Relaxed point defects in Mg2GeO4 (Pnma)

Each is one defect in a periodic cell, named by the atoms that it adds and removes. Nearby atoms may have rearranged, and its site needn't be the most stable one. Unless it was free, the lattice is the bulk crystal's, which may come from another functional.

Ag in place of one Mg atom (AgGe40Mg79O160, charge +1, atomic moments summing to 1.9 μB), relaxed in r2SCAN:
280
Lattice="-10.2929 -6.0233 9.8262 10.2929 -6.0233 9.8262 0 6.0233 14.7394" pbc="T T T"
Ag 0 0 0
Mg -2.347 -1.512 2.519
O 0.958 -1.514 3.926
Mg 0 -3.023 4.934
Mg 2.848 -1.507 4.9
Mg 0 -0.003 4.93
O -3.449 -2.898 6.071
O 1.702 -2.898 6.217
O -0.628 -1.507 6.243
O 1.699 -0.117 6.214
Ge 0.978 -1.508 7.065
Mg -5.141 -3.012 7.372
Mg 5.143 -3.01 7.37
Mg -2.313 -1.507 7.408
Ge -0.982 -4.52 7.685
Ge -0.982 1.506 7.679
O -4.203 -1.507 8.388
O 0.627 -4.519 8.499
O -1.703 -3.127 8.53
O -1.703 0.116 8.528
O 0.626 1.503 8.495
O -4.525 -4.522 8.701
O 5.766 -4.518 8.693
O 3.443 -3.123 8.664
O 3.448 0.112 8.665
O 0.943 -1.506 8.812
Ge -6.13 -4.515 9.519
Ge 4.157 -4.517 9.512
Mg 0 -6.023 9.826
Mg -0.002 -3.013 9.826
Mg 2.831 -1.504 9.791
Mg -0.003 -0.002 9.826
Mg -0.002 3.004 9.811
Mg -2.834 -4.517 9.865
Mg 7.4 -4.492 9.875
Ge -4.171 -1.506 10.139
O -0.947 -4.518 10.844
O -0.946 1.511 10.843
O -3.446 -6.135 10.99
O 6.868 -6.145 10.98
O -3.452 -2.9 10.987
O 6.84 -2.886 10.989
O -5.778 -1.51 10.957
O 4.514 -1.502 10.957
O -3.449 -0.114 10.986
O 1.704 -6.136 11.12
O 1.699 -2.9 11.121
O 1.697 -0.117 11.121
O -8.542 -6.182 11.173
O -0.632 -1.505 11.153
O -6.105 -4.52 11.27
O 4.206 -4.517 11.261
Ge 0.976 -1.51 11.969
Mg 2.311 -4.517 12.246
Mg 2.321 1.487 12.244
Mg -2.308 -7.526 12.319
Mg -5.141 -6.023 12.286
Mg 5.142 -6.021 12.282
Mg -7.969 -4.473 12.279
Mg -5.142 -3.012 12.285
Mg 5.139 -3.006 12.285
Mg -2.313 -1.508 12.319
Mg -5.146 0 12.283
Mg 5.147 0 12.283
Ge -0.979 -4.517 12.593
Ge 9.3 -4.508 12.628
Ge -0.973 1.503 12.592
O -4.2 -7.531 13.303
O 6.084 -7.527 13.303
O -4.201 -1.506 13.302
O 6.091 -1.504 13.302
O -1.699 -5.909 13.444
O 8.592 -5.916 13.439
O -9.67 -4.523 13.408
O 0.629 -4.52 13.411
O -1.701 -3.126 13.443
O -1.704 0.12 13.443
O 0.635 1.491 13.41
O -1.67 2.907 13.446
O 8.588 -3.112 13.455
O -6.853 -5.907 13.58
O 3.45 -5.91 13.577
O -4.519 -4.52 13.61
O 5.776 -4.517 13.606
O -6.848 -3.129 13.583
O 3.448 -3.126 13.578
O 3.449 0.109 13.578
O 0.949 -7.525 13.719
O 0.944 -1.511 13.719
O 1.008 4.443 13.708
Ge -6.122 -4.521 14.432
Ge 4.169 -4.517 14.426
Ge 4.175 1.495 14.428
Mg 2.836 -7.525 14.698
Mg 0 -6.02 14.736
Mg 0 -3.017 14.737
Mg -7.454 -1.503 14.707
Mg 2.832 -1.51 14.702
Mg -0.006 -0.018 14.738
Mg 0.024 2.958 14.74
Mg -2.831 -4.516 14.775
Mg 7.44 -4.513 14.794
Mg -2.837 1.499 14.779
Ge -4.163 -7.533 15.051
Ge 6.119 -7.529 15.054
Ge -4.167 -1.508 15.052
Ge 6.121 -1.502 15.051
O -0.945 -4.519 15.758
O 9.342 -4.517 15.754
O -0.943 1.497 15.761
O -3.442 -8.923 15.901
O -5.768 -7.53 15.872
O 4.514 -7.532 15.873
O -3.445 -6.138 15.899
O 6.844 -6.139 15.9
O -3.448 -2.901 15.9
O 6.843 -2.893 15.901
O -5.773 -1.507 15.872
O 4.515 -1.503 15.87
O -3.446 -0.116 15.901
O -3.438 3.129 15.902
O 1.688 -8.926 16.039
O 1.701 -6.136 16.032
O -8.594 -2.9 16.039
O 1.699 -2.902 16.033
O 1.695 -0.122 16.033
O 1.718 3.095 16.035
O -0.631 -7.535 16.066
O -0.631 -1.512 16.065
O -0.605 4.451 16.124
O -6.092 -4.521 16.18
O 4.202 -4.518 16.176
O 4.202 1.505 16.177
Ge 0.977 -7.524 16.88
Ge 0.975 -1.514 16.884
Ge 1.026 4.45 16.934
Mg -2.322 -7.49 17.224
Mg -5.147 -6.023 17.197
Mg 5.144 -6.023 17.198
Mg -7.979 -4.52 17.163
Mg 2.314 -4.515 17.159
Mg -5.143 -3.014 17.197
Mg 5.143 -3.009 17.195
Mg -2.314 -1.509 17.233
Mg 7.979 -1.503 17.229
Mg -5.144 0 17.194
Mg 5.147 0 17.195
Mg 2.322 1.466 17.167
Ge -1.026 -10.473 17.458
Ge -0.975 -4.51 17.508
Ge -0.977 1.5 17.512
O -4.202 -7.528 18.215
O -4.202 -1.506 18.216
O 6.092 -1.503 18.212
O 0.605 -10.474 18.268
O 0.631 -4.511 18.327
O 0.631 1.512 18.326
O -1.718 -9.118 18.356
O -1.695 -5.902 18.359
O -1.699 -3.121 18.359
O 8.594 -3.123 18.353
O -1.701 0.112 18.36
O -1.688 2.902 18.352
O 3.438 -9.152 18.49
O 3.446 -5.908 18.491
O -4.515 -4.521 18.522
O 5.773 -4.516 18.52
O -6.843 -3.131 18.491
O 3.448 -3.123 18.492
O -6.844 0.115 18.492
O 3.445 0.115 18.493
O -4.513 1.509 18.519
O 5.768 1.507 18.52
O 3.442 2.9 18.491
O 0.943 -7.521 18.631
O -9.342 -1.506 18.638
O 0.945 -1.504 18.633
Ge -6.121 -4.522 19.341
Ge 4.167 -4.515 19.34
Ge -6.119 1.506 19.338
Ge 4.163 1.509 19.341
Mg 2.837 -7.523 19.613
Mg -7.44 -1.51 19.598
Mg 2.832 -1.507 19.617
Mg -0.024 -8.981 19.652
Mg 0.006 -6.005 19.654
Mg -2.832 -4.513 19.69
Mg 7.454 -4.521 19.684
Mg 0 -3.006 19.655
Mg 0 -0.003 19.656
Mg -2.836 1.502 19.694
Ge -4.175 -7.519 19.964
Ge -4.169 -1.506 19.966
Ge 6.122 -1.503 19.96
O -1.008 -10.466 20.684
O -0.944 -4.512 20.673
O -0.949 1.502 20.673
O -3.449 -6.133 20.814
O -3.448 -2.897 20.814
O 6.848 -2.894 20.809
O -5.776 -1.506 20.786
O 4.519 -1.503 20.782
O -3.449 -0.114 20.815
O 6.853 -0.116 20.812
O 1.67 -8.931 20.946
O 1.704 -6.143 20.949
O -8.588 -2.911 20.936
O 1.701 -2.898 20.949
O 1.699 -0.114 20.948
O -0.635 -7.515 20.982
O -0.628 -1.504 20.981
O 9.67 -1.5 20.984
O -8.592 -0.107 20.952
O -6.091 -4.52 21.09
O 4.201 -4.518 21.09
O -6.084 1.504 21.089
O 4.2 1.508 21.089
Ge 0.973 -7.526 21.8
Ge -9.3 -1.515 21.764
Ge 0.979 -1.506 21.799
Mg -2.321 -7.511 22.148
Mg 2.313 -4.516 22.073
Mg -5.139 -3.018 22.107
Mg 5.142 -3.011 22.107
Mg 7.969 -1.55 22.113
Mg -2.311 -1.506 22.146
Mg -5.142 -0.002 22.11
Mg 5.141 0 22.106
Mg 2.308 1.502 22.072
Ge -0.976 -4.514 22.423
O -4.206 -1.507 23.131
O 6.106 -1.504 23.122
O 0.632 -4.518 23.239
O 8.542 0.159 23.219
O -1.697 -5.906 23.271
O -1.698 -3.123 23.271
O -1.704 0.113 23.272
O 3.449 -5.909 23.406
O -4.513 -4.522 23.435
O 5.778 -4.513 23.434
O -6.84 -3.137 23.403
O 3.452 -3.124 23.405
O -6.868 0.122 23.412
O 3.446 0.112 23.402
O 0.946 -7.534 23.549
O 0.947 -1.506 23.548
Ge 4.171 -4.517 24.253
Mg -7.4 -1.531 24.516
Mg 2.834 -1.507 24.527
Mg 0.002 -9.027 24.581
Mg 0.003 -6.021 24.566
Mg -2.831 -4.519 24.601
Mg 0.002 -3.01 24.565
Ge -4.157 -1.506 24.88
Ge 6.13 -1.508 24.872
O -0.943 -4.517 25.58
O -3.448 -6.135 25.726
O -3.443 -2.9 25.727
O -5.766 -1.505 25.699
O 4.525 -1.501 25.691
O -0.626 -7.526 25.897
O 1.703 -6.139 25.864
O 1.703 -2.897 25.862
O -0.627 -1.505 25.893
O 4.203 -4.517 26.004
Ge 0.982 -7.529 26.713
Ge 0.982 -1.504 26.707
Mg 2.313 -4.516 26.984
Mg -5.142 -3.014 27.022
Mg 5.141 -3.011 27.02
Ge -0.978 -4.515 27.327
O 0.628 -4.517 28.149
O -1.699 -5.906 28.178
O -1.702 -3.125 28.175
O 3.449 -3.125 28.321
Mg 0 -6.02 29.462
Mg -2.847 -4.517 29.492
Mg 0 -3.001 29.458
O -0.958 -4.509 30.466
Mg 2.347 -4.511 31.873

Ag in place of one Mg atom (AgGe40Mg79O160, atomic moments summing to 1 μB), relaxed in r2SCAN:
280
Lattice="-10.2929 -6.0233 9.8262 10.2929 -6.0233 9.8262 0 6.0233 14.7394" pbc="T T T"
Ag 0 0 -0.001
Mg -2.319 -1.509 2.51
O 0.961 -1.531 3.94
Mg 0.002 -3.022 4.929
Mg 2.842 -1.504 4.902
Mg 0.002 -0.011 4.915
O -0.944 1.501 5.93
O -3.449 -2.899 6.074
O 1.698 -2.901 6.227
O -0.632 -1.509 6.248
O 1.696 -0.112 6.223
Ge 0.975 -1.506 7.066
Mg -5.147 -3.013 7.372
Mg 5.134 -3.005 7.373
Mg -2.314 -1.505 7.409
Ge -0.981 -4.518 7.686
Ge -0.978 1.505 7.681
O -4.203 -1.507 8.389
O 0.625 -4.518 8.503
O -1.702 -3.125 8.532
O -1.702 0.116 8.533
O 0.627 1.509 8.502
O -4.519 -4.518 8.697
O 5.738 -4.501 8.697
O 3.422 -3.118 8.667
O 3.445 0.12 8.67
O 0.938 -1.5 8.816
Ge -6.125 -4.516 9.519
Ge 4.137 -4.512 9.515
Mg 0 -6.023 9.826
Mg 7.411 -4.511 9.836
Mg -0.002 -3.009 9.828
Mg 2.828 -1.498 9.792
Mg -0.003 0.006 9.832
Mg -0.004 3.015 9.821
Mg -2.835 -4.516 9.865
Ge -4.167 -1.504 10.139
O -0.944 -4.515 10.844
O -0.948 1.516 10.848
O -3.431 -6.137 10.989
O 6.855 -6.143 10.984
O -3.441 -2.893 10.986
O 6.829 -2.895 10.985
O -5.774 -1.507 10.957
O 4.51 -1.5 10.957
O -3.449 -0.11 10.986
O 1.701 -6.135 11.12
O 1.696 -2.897 11.126
O 1.698 -0.112 11.126
O -0.631 -1.501 11.155
O -8.334 -6.257 11.276
O -6.072 -4.509 11.268
O 4.193 -4.518 11.266
Ge 0.977 -1.504 11.973
Mg 2.31 -4.517 12.248
Mg 2.318 1.504 12.25
Mg -2.305 -7.524 12.32
Mg -5.149 -6.029 12.285
Mg 5.146 -6.023 12.28
Mg -7.954 -4.529 12.272
Mg -5.135 -3.011 12.286
Mg 5.139 -3.009 12.28
Mg -2.311 -1.498 12.319
Mg -5.146 0 12.283
Mg 5.147 0 12.283
Ge -0.977 -4.514 12.593
Ge 9.296 -4.508 12.613
Ge -0.975 1.52 12.599
O -4.195 -7.531 13.303
O 6.089 -7.528 13.304
O -4.197 -1.501 13.302
O 6.089 -1.507 13.299
O -1.694 -5.906 13.444
O 8.583 -5.908 13.447
O -9.67 -4.529 13.4
O 0.63 -4.515 13.413
O -1.696 -3.12 13.442
O -1.703 0.128 13.442
O 0.633 1.495 13.414
O -1.681 2.922 13.448
O 8.589 -3.114 13.462
O -6.814 -5.91 13.621
O 3.447 -5.911 13.578
O -4.501 -4.51 13.609
O 5.774 -4.518 13.607
O -6.835 -3.127 13.586
O 3.445 -3.127 13.58
O 3.45 0.111 13.58
O 0.949 -7.524 13.716
O 0.945 -1.507 13.723
O 1.034 4.424 13.707
Ge -6.099 -4.51 14.443
Ge 4.167 -4.519 14.426
Ge 4.177 1.5 14.429
Mg -0.001 -9.025 14.723
Mg 2.835 -7.528 14.702
Mg 0.004 -6.018 14.736
Mg 0.001 -3.012 14.737
Mg -7.455 -1.508 14.705
Mg 2.833 -1.507 14.703
Mg -0.002 -0.005 14.741
Mg -2.828 -4.515 14.776
Mg 7.451 -4.518 14.784
Mg -2.834 1.508 14.777
Mg 0.032 2.984 14.761
Ge 6.123 -1.51 15.048
Ge -4.171 -7.53 15.052
Ge 6.122 -7.531 15.054
Ge -4.166 -1.503 15.052
O -0.943 -4.514 15.757
O -0.948 1.499 15.762
O -3.449 -8.923 15.898
O -5.773 -7.527 15.88
O 4.515 -7.531 15.872
O -3.451 -6.133 15.897
O 6.842 -6.138 15.902
O -3.444 -2.895 15.901
O 6.842 -2.902 15.898
O -5.772 -1.503 15.872
O 4.516 -1.51 15.866
O -3.445 -0.111 15.9
O -3.441 3.128 15.899
O 1.699 -8.917 16.027
O 1.7 -6.136 16.034
O -8.593 -2.899 16.038
O 1.697 -2.906 16.035
O 1.7 -0.127 16.037
O 1.706 3.056 16.043
O -0.63 -7.52 16.058
O -0.63 -1.511 16.065
O -6.083 -4.507 16.192
O 4.2 -4.522 16.176
O 4.212 1.497 16.178
O -0.573 4.46 16.161
Ge 0.975 -7.528 16.879
Ge 0.976 -1.516 16.885
Ge 1.077 4.463 16.936
Mg -2.322 -7.494 17.224
Mg -5.149 -6.018 17.2
Mg 5.144 -6.026 17.197
Mg -7.979 -4.515 17.165
Mg 2.312 -4.521 17.16
Mg -5.141 -3.006 17.202
Mg 5.142 -3.017 17.19
Mg -2.312 -1.502 17.232
Mg 7.979 -1.508 17.227
Mg -5.143 0.003 17.195
Mg 5.15 -0.006 17.191
Mg 2.322 1.471 17.168
Ge -1.076 -10.485 17.456
Ge -0.975 -4.508 17.507
Ge -0.974 1.505 17.513
O 0.573 -10.483 18.231
O -4.211 -7.52 18.214
O -4.199 -1.501 18.216
O 6.084 -1.516 18.199
O -1.706 -9.079 18.349
O 0.631 -4.513 18.326
O 0.631 1.497 18.334
O -1.699 -5.896 18.355
O -1.696 -3.117 18.357
O 8.594 -3.124 18.353
O -1.699 0.112 18.358
O -1.698 2.894 18.364
O 3.442 -9.151 18.493
O 3.446 -5.912 18.492
O -4.515 -4.513 18.526
O 5.773 -4.52 18.521
O -6.842 -3.121 18.494
O 3.445 -3.128 18.491
O -6.841 0.115 18.49
O 3.451 0.11 18.494
O -4.515 1.508 18.52
O 5.773 1.504 18.512
O 3.45 2.9 18.494
O 0.949 -7.522 18.629
O -9.348 -1.501 18.635
O 0.944 -1.509 18.634
Ge -6.122 -4.514 19.344
Ge 4.167 -4.52 19.34
Ge -6.121 1.507 19.338
Ge 4.171 1.507 19.34
Mg -0.029 -9.009 19.631
Mg 2.835 -7.531 19.615
Mg -7.451 -1.505 19.608
Mg 2.829 -1.508 19.616
Mg 0.003 -6.019 19.651
Mg -2.833 -4.516 19.689
Mg 7.456 -4.515 19.687
Mg 0 -3.011 19.654
Mg -0.003 -0.005 19.655
Mg -2.834 1.505 19.69
Ge 6.1 -1.513 19.949
Ge -4.176 -7.523 19.963
Ge -4.166 -1.504 19.966
O -1.034 -10.448 20.685
O -0.944 -4.516 20.669
O -0.948 1.5 20.675
O -3.449 -6.134 20.812
O -3.444 -2.897 20.812
O 6.835 -2.896 20.806
O -5.773 -1.505 20.785
O 4.502 -1.513 20.783
O -3.446 -0.112 20.814
O 6.814 -0.113 20.77
O 1.683 -8.945 20.944
O 1.704 -6.151 20.95
O -8.588 -2.91 20.93
O 1.697 -2.903 20.95
O -8.582 -0.116 20.945
O 1.695 -0.117 20.948
O -0.632 -7.519 20.978
O -0.629 -1.509 20.979
O 9.671 -1.493 20.992
O -6.088 -4.516 21.093
O 4.198 -4.522 21.09
O -6.089 1.505 21.089
O 4.196 1.508 21.089
Ge 0.976 -7.544 21.793
Ge -9.296 -1.516 21.779
Ge 0.978 -1.51 21.798
Mg -2.318 -7.527 22.142
Mg 2.312 -4.525 22.073
Mg -5.138 -3.014 22.112
Mg 5.135 -3.012 22.106
Mg -2.309 -1.506 22.144
Mg 7.955 -1.495 22.12
Mg -5.145 0 22.112
Mg 5.15 0.006 22.107
Mg 2.306 1.501 22.072
Ge -0.976 -4.519 22.419
O -4.192 -1.505 23.126
O 6.073 -1.514 23.124
O 8.334 0.234 23.115
O 0.631 -4.522 23.236
O -1.697 -5.912 23.266
O -1.695 -3.126 23.266
O -1.7 0.112 23.272
O 3.45 -5.913 23.406
O -4.509 -4.523 23.435
O 5.775 -4.516 23.435
O -6.828 -3.128 23.407
O 3.442 -3.13 23.406
O -6.854 0.12 23.408
O 3.431 0.114 23.403
O 0.949 -7.539 23.543
O 0.945 -1.508 23.548
Ge 4.168 -4.519 24.253
Mg 2.836 -1.507 24.527
Mg 0.004 -9.038 24.57
Mg 0.004 -6.029 24.56
Mg -2.827 -4.525 24.6
Mg 0.003 -3.015 24.563
Mg -7.41 -1.511 24.556
Ge -4.137 -1.511 24.877
Ge 6.125 -1.507 24.873
O -0.937 -4.523 25.576
O -3.444 -6.143 25.721
O -3.421 -2.905 25.725
O -5.737 -1.522 25.695
O 4.52 -1.505 25.694
O -0.626 -7.533 25.89
O 1.703 -6.14 25.859
O 1.703 -2.898 25.859
O -0.625 -1.505 25.888
O 4.204 -4.516 26.003
Ge 0.979 -7.528 26.711
Ge 0.982 -1.505 26.706
Mg 2.315 -4.518 26.983
Mg -5.133 -3.018 27.019
Mg 5.148 -3.01 27.02
Ge -0.974 -4.517 27.325
O 0.633 -4.514 28.144
O -1.696 -5.911 28.169
O -1.697 -3.122 28.165
O 3.45 -3.124 28.318
Mg -0.001 -6.012 29.476
Mg -2.841 -4.519 29.49
O -0.96 -4.492 30.451
Mg 2.32 -4.515 31.882

Sc in place of one Ge atom (Ge15Mg32O64Sc, charge -1), loosely relaxed in r2SCAN:
112
Lattice="0 -6.0233 -9.8262 0 6.0233 -9.8262 10.2929 -6.0233 0" pbc="T T T"
Ge 0.979 -1.484 -17.503
Mg 5.14 -2.998 -17.185
Ge 9.314 -4.519 -16.886
O 6.103 -1.509 -16.176
O 3.379 0.007 -16.058
O 0.627 1.503 -16.073
O 8.593 -5.908 -16.033
O 8.592 -3.131 -16.033
O 5.777 -4.516 -15.862
O 3.445 -3.131 -15.895
O 0.911 -1.511 -15.756
Ge 4.17 -4.514 -15.047
Mg 2.84 -1.486 -14.839
Mg 7.453 -4.517 -14.701
Mg 0.002 0.001 -14.741
Mg 0.004 3.003 -14.74
Ge 6.119 -1.487 -14.428
O 9.346 -4.521 -13.719
O 6.839 -6.144 -13.582
O 6.839 -2.89 -13.582
O 4.512 -1.491 -13.614
O 1.693 -2.902 -13.45
O 9.669 -7.525 -13.41
O 1.704 -0.104 -13.445
O 4.2 -4.519 -13.299
O 4.203 1.505 -13.045
Ge 0.991 -1.503 -12.602
Mg 7.98 -7.533 -12.252
Mg 5.146 -6.033 -12.295
Mg 2.306 -4.522 -12.328
Mg 5.144 -3.003 -12.294
Mg 7.98 -1.51 -12.253
Mg 2.348 1.5 -12.262
Mg 5.147 0.012 -12.234
Ge 9.326 -4.522 -11.968
O 6.098 -7.526 -11.26
O 6.099 -1.511 -11.261
O 0.618 -4.522 -11.167
O 8.591 -9.152 -11.122
O 8.6 -5.913 -11.125
O 8.602 -3.129 -11.125
O 8.59 0.109 -11.122
O 0.633 1.501 -11.138
O 3.446 -5.912 -11.007
O 5.784 -4.519 -10.983
O 3.448 -3.123 -11.006
O 0.944 -1.507 -10.852
O 3.435 0.097 -10.896
O 5.792 1.504 -10.866
O 3.439 2.915 -10.895
O 0.945 4.512 -10.852
Ge 4.176 -4.518 -10.165
Ge 4.169 1.505 -10.094
Mg 10.287 -9.038 -9.837
Mg 2.836 -7.509 -9.84
Mg 7.456 -4.517 -9.789
Mg 2.836 -1.526 -9.839
Mg 0.006 -0.009 -9.816
Mg 10.286 -0.004 -9.837
Mg 7.462 1.507 -9.757
Mg 0.007 3.014 -9.816
Ge 6.129 -7.526 -9.508
Ge 6.131 -1.504 -9.51
O 9.342 -10.543 -8.811
O 9.355 -4.52 -8.808
O 4.528 -7.526 -8.696
O 6.868 -6.139 -8.678
O 6.864 -2.894 -8.678
O 4.529 -1.503 -8.698
O 6.855 -8.913 -8.65
O 1.672 -6.129 -8.571
O 1.668 -2.916 -8.571
O 6.858 -0.12 -8.649
O 9.663 -7.538 -8.503
O 9.663 -1.501 -8.503
O 1.696 -0.131 -8.509
O 1.692 3.133 -8.509
O 4.211 -4.517 -8.431
O 4.2 1.507 -8.344
Ge 0.98 -1.536 -7.677
Mg 2.344 -4.521 -7.423
Mg 5.124 -3.027 -7.352
Mg 5.14 -0.01 -7.359
Mg 2.309 1.502 -7.392
Mg 7.979 -7.525 -7.334
Mg 5.124 -6.004 -7.348
Mg 7.98 -1.511 -7.335
Ge 9.316 -4.519 -7.057
O 6.104 -1.499 -6.351
O 8.604 -5.916 -6.213
O 8.607 -3.121 -6.214
O 3.38 -3.007 -6.236
O 0.627 1.502 -6.231
O 5.82 -4.515 -6.122
O 3.44 0.128 -6.07
O 0.91 -1.506 -5.93
Sc 4.07 -4.511 -5.155
Mg 2.839 -1.515 -5.014
Mg 10.28 -6.029 -4.913
Mg 7.413 -4.518 -4.918
Mg 10.283 -3.014 -4.912
Ge 6.121 -1.523 -4.603
O 9.335 -4.522 -3.902
O 4.512 -1.523 -3.79
O 6.861 -6.139 -3.743
O 6.861 -2.895 -3.742
O 9.671 -7.539 -3.583
O 1.702 -2.92 -3.618
O 1.698 -0.12 -3.626
Ge 0.994 -1.518 -2.776
Mg 5.146 -3.024 -2.406
Ge 9.299 -4.522 -2.154

Sc in place of one Ge atom (Ge15Mg32O64Sc, charge +1), loosely relaxed in r2SCAN:
112
Lattice="0 -6.0233 -9.8262 0 6.0233 -9.8262 10.2929 -6.0233 0" pbc="T T T"
Ge 0.988 -1.528 -17.511
Mg 5.189 -3.007 -17.206
Ge 9.375 -4.503 -16.892
O 8.643 -5.891 -16.054
O 8.644 -3.114 -16.055
O 3.298 0.015 -16.022
O 0.711 1.511 -16.04
O 5.827 -4.485 -15.875
O 3.476 -3.15 -15.93
O 0.915 -1.528 -15.762
Ge 4.225 -4.508 -15.06
Mg 2.859 -1.598 -14.852
Mg 10.243 -6.057 -14.748
Mg 7.468 -4.553 -14.7
Mg 0.038 -3.024 -14.733
Mg 10.252 -3.007 -14.743
Ge 6.109 -1.485 -14.438
O 9.343 -4.532 -13.722
O 6.854 -6.217 -13.626
O 6.872 -2.873 -13.614
O 4.511 -1.529 -13.62
O 1.752 -2.868 -13.456
O 1.72 -0.037 -13.462
O 9.706 -7.529 -13.409
O 4.23 -4.531 -13.312
O 4.116 1.449 -13.076
Ge 1.026 -1.479 -12.612
Mg 7.982 -7.546 -12.264
Mg 5.183 -6.059 -12.315
Mg 2.354 -4.527 -12.32
Mg 5.172 -3.014 -12.297
Mg 8.008 -1.52 -12.265
Mg 5.139 0.005 -12.282
Ge 9.298 -4.536 -11.97
Mg 2.34 1.479 -12.01
O 6.102 -7.56 -11.273
O 6.127 -1.499 -11.302
O 8.637 -9.158 -11.125
O 8.585 -5.93 -11.124
O 0.688 -4.529 -11.141
O 8.592 -3.135 -11.13
O 8.642 0.092 -11.136
O 0.594 1.487 -11.111
O 3.476 -5.928 -10.995
O 5.813 -4.533 -10.996
O 3.482 -3.137 -10.99
O 0.984 -1.485 -10.865
O 3.457 0.103 -10.879
O 5.83 1.49 -10.918
O 3.458 2.876 -10.9
O 0.971 4.458 -10.873
Ge 4.218 -4.538 -10.173
Ge 4.246 1.494 -10.087
Mg 2.842 -7.553 -9.87
Mg 2.862 -1.517 -9.851
Mg 10.283 -6.037 -9.815
Mg 7.457 -4.522 -9.79
Mg 0.042 -3.006 -9.84
Mg 10.28 -3.03 -9.812
Mg 7.501 1.543 -9.777
Mg 0.014 5.985 -9.844
Ge 6.18 -1.463 -9.557
Ge 6.13 -7.508 -9.522
O 9.411 -10.541 -8.811
O 9.333 -4.534 -8.795
O 6.878 -8.884 -8.655
O 4.513 -7.565 -8.719
O 6.813 -6.109 -8.657
O 6.852 -2.884 -8.696
O 4.566 -1.446 -8.743
O 6.912 -0.099 -8.679
O 1.691 -6.184 -8.598
O 9.681 -7.534 -8.493
O 1.722 -2.894 -8.543
O 9.672 -1.528 -8.503
O 1.706 -0.115 -8.518
O 1.698 3.099 -8.521
O 4.235 -4.512 -8.412
O 4.254 1.509 -8.347
Ge 0.995 -1.507 -7.679
Mg 2.321 -4.594 -7.575
Mg 5.136 -2.918 -7.518
Mg 4.879 -6.117 -7.37
Mg 5.217 0.029 -7.379
Mg 2.343 1.498 -7.412
Mg 7.971 -7.509 -7.346
Mg 8.005 -1.498 -7.338
Ge 9.319 -4.53 -7.049
O 6.058 -7.444 -6.363
O 6.138 -1.481 -6.396
O 8.58 -5.904 -6.174
O 8.556 -3.166 -6.181
O 3.431 -3.029 -6.209
O 0.635 1.49 -6.235
O 3.5 0.135 -6.092
O 1 -1.53 -5.925
O 4.729 -3.691 -5.753
Mg 2.88 -1.366 -4.956
Mg 0.048 -0.02 -4.913
Sc 3.052 -4.591 -4.829
Mg 7.631 -4.528 -4.733
Ge 6.099 -1.592 -4.647
O 9.447 -4.534 -3.868
O 6.835 -6.103 -3.791
O 6.85 -2.956 -3.775
O 4.514 -1.527 -3.794
O 9.714 -7.559 -3.598
O 1.738 -3.003 -3.648
O 1.753 -0.171 -3.618
Ge 1.029 -1.574 -2.788
Mg 5.129 -3.067 -2.474
Ge 9.377 -4.53 -2.118
